Relaxed structures: amorphous Al32In27Zn26Sn15 oxide

A learned potential made each cell by melting and quenching, and DFT then relaxed it at 0 K.

A cell of the glass, with its volume free (Al13In11O59Sn6Zn11), relaxed in r2SCAN+rVV10:
100
Lattice="10.7165 0 0 0 10.7165 0 0 0 10.7165" pbc="T T T"
O 2.604 9.285 0.12
Al 2.18 0.165 0.771
O 0.591 6.622 0.826
O 4.947 7.933 0.785
Al 5.544 0.942 0.871
O 2.832 3.459 1.022
O 0.071 3.958 0.981
In 6.934 6.805 1.033
Sn 8.359 9.964 1.026
O 3.383 6.148 1.134
O 8.722 5.723 1.24
O 3.751 0.879 1.264
Sn 1.727 5.082 1.464
O 5.243 2.78 1.883
O 6.677 0.104 2.011
Al 3.542 2.355 2.219
Al 3.923 7.484 2.166
O 1.375 0.269 2.321
Zn 9.698 7.161 2.354
O 8.002 8.374 2.383
O 9.278 0.409 2.458
O 6.258 5.38 2.484
O 7.94 3.067 2.587
Sn 9.572 4.107 2.63
Al 0.038 1.046 3.14
Al 6.31 3.609 3.059
O 2.755 8.187 3.23
Zn 7.796 1.197 3.444
O 1.976 5.179 3.434
O 0.16 2.775 3.496
O 4.999 7.408 3.609
O 9.879 5.674 3.723
O 10.671 8.255 3.666
Zn 1.438 9.553 3.651
In 6.697 9.133 3.836
O 3.153 2.249 3.906
Al 6.074 6.085 4.08
O 6.197 1.994 4.238
Zn 0.866 6.633 4.258
O 4.935 9.872 4.549
O 0.05 0.19 4.697
Zn 4.46 1.002 4.734
O 6.085 4.455 4.742
Al 3.77 8.514 4.733
O 7.223 7.168 4.836
In 1.851 3.65 4.857
Zn 9.671 9.273 4.983
O 7.954 10.329 5.128
O 2.439 9.56 5.401
O 8.555 2.795 5.661
Sn 6.623 2.894 6.031
O 1.341 6.245 6.08
Al 8.17 6.776 6.218
O 4.074 7.542 6.23
Zn 0.537 0.986 6.267
O 3.241 4.342 6.343
O 4.75 1.807 6.534
O 9.451 7.993 6.491
O 0.899 2.837 6.552
O 9.233 5.458 6.609
Al 7.815 0 6.871
In 9.635 3.553 7.245
Al 4.156 3.28 7.327
In 3.035 6.149 7.432
Zn 5.445 8.16 7.42
In 2.301 9.392 7.41
Sn 0.005 6.593 7.494
O 7.195 1.524 7.571
O 5.769 3.994 7.563
O 7.076 6.922 7.637
O 6.605 9.657 7.605
O 1.049 0.227 7.92
O 9.181 10.256 7.892
O 1.557 7.678 8.387
In 5.378 0.732 8.481
O 3.865 10.071 8.46
O 0.484 4.772 8.599
Zn 6.809 5.262 8.634
In 8.255 8.498 8.661
O 10.103 2.243 8.787
O 3.503 2.59 8.814
In 1.441 2.757 8.89
O 4.397 7.673 9.044
O 8.331 4.168 9.108
O 9.693 7.047 9.146
O 3.422 5.242 9.321
Sn 10.323 0.349 9.42
Zn 7.854 2.363 9.585
Al 4.251 9.17 10.057
O 5.935 2.139 10.179
In 9.827 5.241 10.241
Al 4.317 6.47 10.307
O 5.482 10.386 10.35
O 8.517 0.738 10.38
O 1.24 1.184 10.399
In 4.549 3.68 10.428
O 5.831 5.49 10.364
Zn 0.978 8.131 10.377
O 7.575 8.463 10.569
O 10.248 9.477 10.688

A cell of the glass, with its volume free (Al13In11O58Sn6Zn10), relaxed in r2SCAN+rVV10:
98
Lattice="10.7632 0 0 0 10.7632 0 0 0 10.7632" pbc="T T T"
Al 7.069 6.67 0.033
In 2.19 7.358 0.221
O 7.475 3.159 0.286
O 5.967 7.915 0.546
O 4.396 4.225 0.565
O 10.116 3.908 0.969
O 7.107 10.734 1.001
O 9.701 1.293 1.136
In 0.34 10.068 1.053
O 7.948 5.874 1.339
Al 8.418 4.176 1.356
O 9.438 8.834 1.437
Al 5.583 0.68 1.462
O 2.309 6.064 1.741
O 1.565 0.685 1.924
O 4.795 9.936 2
O 1.846 8.661 2.066
Al 5.677 8.437 2.187
Zn 0.71 4.487 2.273
Zn 8.305 10.172 2.332
Zn 2.984 10.244 2.398
O 2.353 3.538 2.546
In 3.892 4.896 2.497
In 8.973 7.223 2.721
Al 9.427 1.992 2.812
O 8.108 3.219 2.842
O 5.752 1.563 2.982
O 10.738 6.223 2.97
O 5.024 7.063 3.077
O 7.185 8.687 3.175
Sn 1.683 7.149 3.444
O 5.65 4.476 3.536
O 8.967 0.56 3.664
In 1.839 1.936 3.66
O 10.641 2.862 3.709
Al 6.559 2.971 3.671
O 3.419 0.6 4.061
O 8.097 6.091 4.223
O 2.91 5.803 4.312
Sn 6.134 6.217 4.525
O 1.34 8.444 4.903
Al 7.498 8.998 4.926
Sn 5.151 0.763 5.087
O 9.219 8.81 5.143
O 0.927 0.64 5.195
Zn 9.933 10.598 5.213
O 6.278 2.513 5.348
Zn 2.354 10.032 5.343
O 1.967 3.175 5.55
Al 2.099 4.934 5.637
Zn 9.339 5.354 5.602
O 6.818 10.478 5.591
O 0.537 5.729 5.74
O 6.348 7.922 5.72
O 4.202 9.738 5.841
In 10.667 2.565 5.897
O 6.098 5.403 6.307
O 8.999 3.631 6.433
In 0.024 7.763 6.485
O 4.305 1.741 6.724
O 9.069 0.997 6.85
In 5.071 3.722 6.843
Al 5.19 8.712 6.841
O 3.273 5.12 6.93
O 9.07 6.678 7.031
Zn 2.37 1.708 7.078
O 0.201 9.762 7.523
Zn 7.549 10.514 7.535
Al 8.191 2.564 7.635
O 0.632 1.89 7.743
O 1.873 7.706 7.715
O 4.645 7.44 7.92
In 7.403 5.969 7.952
Al 3.16 6.516 7.982
O 2.945 0.138 8.197
O 6.993 3.838 8.187
O 5.818 9.698 8.226
Al 10.238 0.549 8.251
O 6.883 1.428 8.419
In 4.813 0.839 8.707
Sn 1.755 9.467 8.8
O 4.263 3.36 8.858
O 8.846 10.302 9.099
O 9.339 2.222 9.154
O 2.848 5.88 9.6
O 8.104 7.271 9.552
Zn 5.078 8.444 9.643
O 6.149 5.628 9.758
Zn 9.368 8.592 9.843
O 0.525 0.394 9.898
Sn 5.879 3.646 10.038
Al 3.137 4.196 10.053
O 3.245 8.918 10.129
O 0.551 8.487 10.21
In 7.943 1.09 10.319
O 1.707 3.328 10.256
Sn 0.108 2.36 10.51
O 5.227 1.505 10.68

A cell of the glass, with its volume free (Al13In11O59Sn6Zn11), relaxed in r2SCAN+rVV10:
100
Lattice="10.6966 0 0 0 10.6966 0 0 0 10.6966" pbc="T T T"
O 2.213 3.231 0.026
O 10.417 1.748 0.147
Al 0.143 0.105 0.166
In 4.123 0.944 0.231
O 10.487 4.614 0.247
O 0.491 7.683 0.255
O 5.857 10.484 0.347
O 3.941 8.507 0.448
O 7.736 7.803 0.671
In 7.638 0.617 0.818
In 5.898 4.127 0.926
O 9.376 10.08 0.88
O 2.329 6.083 1.223
O 1.445 10.221 1.154
O 7.827 5.144 1.315
O 5.521 6.132 1.53
Zn 2.432 4.111 1.709
Al 9.472 4.728 1.673
Sn 3.911 7.199 1.925
Zn 0.693 7.056 2.075
O 6.574 2.492 2.206
O 4.261 3.685 2.154
O 3.499 1.111 2.268
Sn 7.099 7.174 2.433
Al 2.138 0.035 2.656
O 9.46 3.308 2.699
Zn 10.003 9.897 2.832
O 8.353 0.737 2.901
O 10.187 5.793 2.894
O 5.421 8.209 3.034
Al 8.059 2.461 3.197
O 3.022 9.352 3.311
Sn 4.847 2.203 3.41
O 8.17 8.764 3.424
O 0.254 8.284 3.535
O 5.758 0.188 3.617
O 0.724 0.438 3.571
O 1.901 4.03 3.592
O 3.215 6.609 3.734
Al 4.663 9.527 3.92
Al 7.418 10.296 3.893
O 7.602 6.213 4.102
In 10.658 4.105 4.326
Al 3.187 4.985 4.359
Zn 2.035 8.104 4.43
O 4.802 4.202 4.647
In 9.479 7.244 4.727
O 7.398 2.957 4.774
O 4.082 1.866 5.248
Zn 0.649 0.965 5.374
O 10.082 2.39 5.43
In 6.667 4.917 5.437
O 7.923 0.029 5.477
O 4.475 9.487 5.641
O 9.853 5.397 5.744
O 2.78 4.698 6.083
O 1.508 7.396 6.061
Sn 8.271 1.869 6.277
Al 4.035 3.386 6.299
O 9.636 8.617 6.383
O 6.962 8.51 6.598
O 1.691 0.157 6.73
O 4.566 6.837 6.871
Al 5.215 8.484 6.899
In 4.332 0.518 7.004
Al 8.321 9.728 6.978
O 7.127 5.898 7.149
O 5.437 4.04 7.223
O 6.392 1.444 7.302
In 0.778 9.038 7.298
Sn 2.61 6.314 7.405
O 9.206 0.557 7.505
O 3.39 2.384 7.674
O 8.337 3.355 7.694
In 9.839 4.903 7.776
Al 7.611 7.437 7.939
Zn 1.684 1.454 8.225
Al 5.48 5.741 8.182
O 4.829 9.606 8.219
O 1.036 5.485 8.41
O 2.197 8.012 8.457
O 0.308 2.853 8.552
Sn 6.517 2.893 8.691
O 8.151 9.049 8.665
O 3.787 5.436 8.863
O 8.965 6.549 8.889
Zn 9.396 1.715 9.004
O 6.157 7.248 9.034
Zn 3.435 3.621 9.284
O 0.243 9.883 9.334
O 2.701 0.393 9.588
O 6.393 4.722 9.584
Zn 5.594 8.888 9.934
O 7.786 2.07 10.063
O 5.012 2.656 10.131
Zn 1.188 6.015 10.227
In 9.413 8.407 10.154
In 2.209 9.061 10.176
Al 0.539 3.172 10.288
Zn 7.568 6.132 10.279

A cell of the glass, with its volume free (Al13In11O58Sn6Zn10), relaxed in r2SCAN+rVV10:
98
Lattice="10.602 0 0 0 10.602 0 0 0 10.602" pbc="T T T"
O 1.611 0.32 0.07
In 10.355 7.45 0.074
Al 7.72 9.314 0.07
O 6.044 3.025 0.273
In 10.188 0.644 0.621
Al 9.297 4.145 0.62
O 1.753 6.104 0.788
Al 4.943 9.479 0.815
Zn 7.133 6.531 0.931
In 4.149 2.144 0.957
O 8.126 0.156 1.137
O 3.489 8.548 1.061
O 0.282 3.912 1.33
Sn 3.775 6.557 1.313
O 8.387 7.935 1.26
O 7.803 4.689 1.369
O 0.241 8.89 1.514
Al 6.391 3.787 2.036
O 4.516 3.996 1.999
In 2.03 9.871 1.953
O 5.602 6.611 2.22
O 5.746 9.908 2.269
O 3.323 0.957 2.53
O 0.418 0.818 2.578
O 6.737 2.121 2.639
Sn 1.081 5.183 2.602
Al 7.105 0.362 2.683
O 2.852 6.113 3.045
O 10.153 6.256 3.144
In 9.501 8.28 3.051
Zn 1.801 1.896 3.473
O 8.481 10.141 3.53
O 1.829 3.76 3.802
O 6.348 4.272 3.847
O 2.729 9.05 3.823
Zn 4.514 10.262 3.863
Al 9.9 0.563 3.957
In 3.897 4.153 3.978
O 9.395 2.177 4.294
In 6.159 6.38 4.279
O 6.327 0.492 4.422
Al 6.336 2.346 4.43
O 8.084 7.416 4.523
O 0.052 9.665 4.597
Zn 2.733 7.098 4.703
O 4.613 2.418 4.902
O 4.237 5.741 5.228
Zn 9.66 6.271 5.19
O 5.534 8.225 5.196
In 7.282 9.347 5.183
O 1.899 1.212 5.386
O 0.955 6.638 5.493
Sn 1.843 9.794 5.523
Al 8.951 3.023 5.739
O 7.231 2.673 5.912
O 4.001 10.205 5.861
O 9.019 4.762 6.208
Sn 3.761 1.503 6.518
O 2.79 8.123 6.502
Al 4.551 8.475 6.695
O 8.115 10.239 6.744
Zn 1.116 2.808 6.818
O 2.914 3.296 6.849
O 9.962 2.204 6.901
In 3.87 5.148 7.245
O 0.727 9.423 7.219
Sn 1.087 7.232 7.41
O 9.605 7.276 7.417
Al 6.589 2.823 7.523
O 4.95 6.89 7.533
O 5.466 1.452 7.724
O 5.569 4.165 7.886
Sn 9.436 9.526 7.912
O 2.823 0.608 8.106
O 1.976 5.57 8.1
In 8.54 5.511 8.163
O 5.14 9.124 8.252
O 8.048 3.202 8.462
Al 9.623 2.274 8.684
Al 5.492 0.111 8.879
O 0.635 3.026 8.907
Zn 1.856 9.797 9.04
O 9.926 0.54 9.051
Al 5.565 7.395 9.116
O 1.247 7.994 9.296
Zn 2.132 1.818 9.41
O 7.002 6.232 9.392
O 7.135 0.059 9.467
O 8.973 8.668 9.606
Zn 5.652 4.571 9.765
In 1.477 4.625 9.925
O 9.804 5.427 9.985
O 4.51 6.189 10.11
O 3.085 3.282 10.204
O 4.627 0.329 10.449
Zn 7.375 1.702 10.462
O 9.191 2.483 10.584
O 6.103 8.45 10.551

A cell of the glass, with its volume free (Al13In11O59Sn6Zn11), relaxed in r2SCAN+rVV10:
100
Lattice="10.6916 0 0 0 10.6916 0 0 0 10.6916" pbc="T T T"
O 3.211 4.949 0.028
In 5.35 1.358 0.069
Sn 9.063 1.124 0.293
Al 3.146 6.641 0.554
In 0.13 6.765 0.625
O 4.836 7.125 0.599
O 0.226 0.761 0.912
O 7.364 8.503 0.946
O 3.395 1.747 1.05
O 9.325 3.092 1.126
O 5.147 10.283 1.192
Zn 2.462 3.588 1.329
O 6.082 4.223 1.346
Al 7.864 4.287 1.44
O 7.948 0.524 1.951
O 8.123 5.966 2.097
In 6.294 6.963 2.075
O 2.405 10.016 2.078
O 2.551 6.543 2.191
O 10.623 7.775 2.376
O 1.091 2.859 2.608
Sn 4.055 0.411 2.703
O 5.566 1.902 2.698
Zn 7.7 9.446 2.705
O 3.598 4.085 2.804
In 0.879 0.649 2.876
O 7.848 3.318 3.041
Al 5.332 3.776 2.99
O 10.446 5.118 3.044
Al 7.306 1.62 3.184
In 1.832 8.294 3.19
Sn 9.939 3.261 3.368
O 5.281 5.719 3.429
O 6.137 8.472 3.479
Al 3.453 5.829 3.59
O 9.787 1.25 3.746
Sn 9.347 6.617 3.7
O 2.66 1.387 3.99
O 8.698 8.51 4.09
Zn 2.353 3.27 4.171
O 3.392 7.529 4.391
O 1.047 9.796 4.489
O 4.326 10.299 4.511
O 5.56 3.586 4.801
O 7.286 1.273 4.912
O 2.47 5.089 4.867
Zn 6.236 5.444 5.136
O 8.171 5.476 5.061
Sn 4.991 8.518 5.091
O 10.633 7.011 5.284
O 9.831 3.218 5.466
In 10.1 9.108 5.527
Zn 9.243 1.231 5.685
In 2.264 0.412 5.777
Al 6.176 2.304 5.814
Al 8.668 4.254 6.226
O 5.464 6.848 6.235
O 2.198 2.908 6.505
Al 2.413 4.693 6.524
O 6.031 9.5 6.631
O 0.349 0.743 6.685
O 8.798 10.152 6.843
O 4.986 1.548 6.888
O 7.333 3.236 6.864
O 3.337 9.777 6.932
Sn 10.331 6.625 7.241
O 8.462 7.451 7.191
Al 7.562 8.953 7.328
Al 4.848 10.564 7.445
O 3.842 4.871 7.539
O 0.467 8.435 7.516
O 1.319 5.567 7.624
O 9.269 4.972 7.736
Zn 0.699 2.3 7.815
Al 4.885 6.277 7.809
Zn 3.79 2.807 7.98
Zn 10.386 10.248 8.282
In 2.342 8.566 8.508
O 4.185 7.636 8.698
O 6.151 5.538 8.826
In 7.088 3.353 8.897
Zn 7.957 6.249 8.881
O 7.089 8.671 9.022
O 1.51 10.348 9.071
O 2.125 2.657 9.184
O 4.799 10.606 9.2
O 9.908 2.379 9.25
Zn 1.927 4.664 9.282
O 5.099 2.999 9.46
O 9.392 7.263 9.871
O 9.243 10.134 9.904
O 7.327 1.682 10.15
Al 9.809 3.827 10.234
Al 8.388 8.66 10.234
O 8.187 4.594 10.261
In 5.374 8.865 10.254
Zn 5.121 4.762 10.429
O 1.897 7.485 10.353
In 1.965 0.948 10.488
O 0.437 4.878 10.538

A cell of the glass, with its volume free (Al13In11O58Sn6Zn10), relaxed in r2SCAN+rVV10:
98
Lattice="10.7155 0 0 0 10.7155 0 0 0 10.7155" pbc="T T T"
In 5.373 1.35 0.065
Al 1.946 3.549 0.1
Zn 1.661 8.396 0.075
O 6.334 4.152 0.265
O 3.505 4.308 0.266
Zn 3.851 6.195 0.329
O 8.011 9.587 0.352
O 0.619 9.973 0.395
O 3.45 8.01 0.453
Sn 8.636 0.774 0.579
O 9.169 2.692 0.693
O 0.714 4.674 0.948
Sn 7.203 5.88 0.996
O 0.532 7.219 1.216
O 1.219 2.351 1.28
Sn 3.981 9.637 1.505
Al 10.468 3.33 1.635
O 5.398 6.377 1.589
O 6.765 0.779 1.768
O 4.137 1.001 1.82
In 10.05 8.809 1.86
Zn 6.951 9.237 1.946
O 8.177 7.614 1.988
O 9.655 0.171 2.224
In 1.112 0.534 2.157
O 2.353 9.685 2.587
In 1.413 5.879 2.702
O 7.864 4.972 2.755
O 5.282 8.812 2.783
Sn 5.538 1.776 3.126
Al 4.833 7.039 3.091
O 4.561 3.444 3.333
O 3.084 6.976 3.262
O 10.022 3.38 3.374
Zn 8.774 6.533 3.475
Al 8.331 3.78 3.935
O 1.977 4.149 3.911
O 7.364 2.34 4.021
O 10.554 6.072 4.045
O 0.085 8.844 4.001
O 0.958 1.322 4.206
Zn 2.164 8.566 4.231
Al 0.709 3.056 4.49
O 5.625 6.387 4.466
O 5.603 0.605 4.737
Sn 3.694 4.04 5.033
O 8.458 7.344 5.214
Al 7.23 1.122 5.311
In 10.654 10.557 5.282
O 8.643 0.158 5.413
O 2.788 10.103 5.378
Al 6.722 7.163 5.522
O 6.442 8.86 5.621
O 8.243 4.299 5.715
Sn 10.512 7.265 5.708
O 5.467 3.695 5.933
O 1.764 7.512 5.878
In 4.715 9.717 5.982
O 3.14 2.358 6.137
O 0.348 3.445 6.149
Zn 8.197 9.224 6.434
Al 2.524 0.743 6.496
O 3.083 5.077 6.644
Al 9.709 4.333 6.793
Al 6.731 4.55 6.751
O 10.164 9.007 6.752
O 6.854 1.421 6.984
O 6.597 6.298 7.063
O 0.9 0.607 7.194
O 10.162 5.957 7.178
In 4.986 2.212 7.403
O 3.962 0.285 7.548
Zn 1.798 4.143 7.725
In 2.689 6.953 7.655
O 4.556 8.11 7.745
O 9.368 3.379 8.215
Zn 7.842 0.54 8.331
O 7.531 9.348 8.256
O 6.415 3.961 8.373
Zn 0.032 1.985 8.453
Al 5.746 6.965 8.499
In 0.145 9.674 8.693
O 2.003 8.738 8.813
Zn 3.789 9.547 8.933
O 1.637 5.791 9.059
O 1.478 2.987 9.217
O 4.597 5.832 9.178
O 9.616 0.569 9.301
O 4.453 2.537 9.374
O 9.75 8.042 9.568
In 8.01 3.56 9.745
Al 8.053 8.486 9.668
Al 4.981 4.199 9.782
O 7.259 1.523 9.93
O 6.852 7.21 9.894
In 10.593 6.165 10.024
O 4.795 10.129 10.437
O 8.806 5.343 10.619
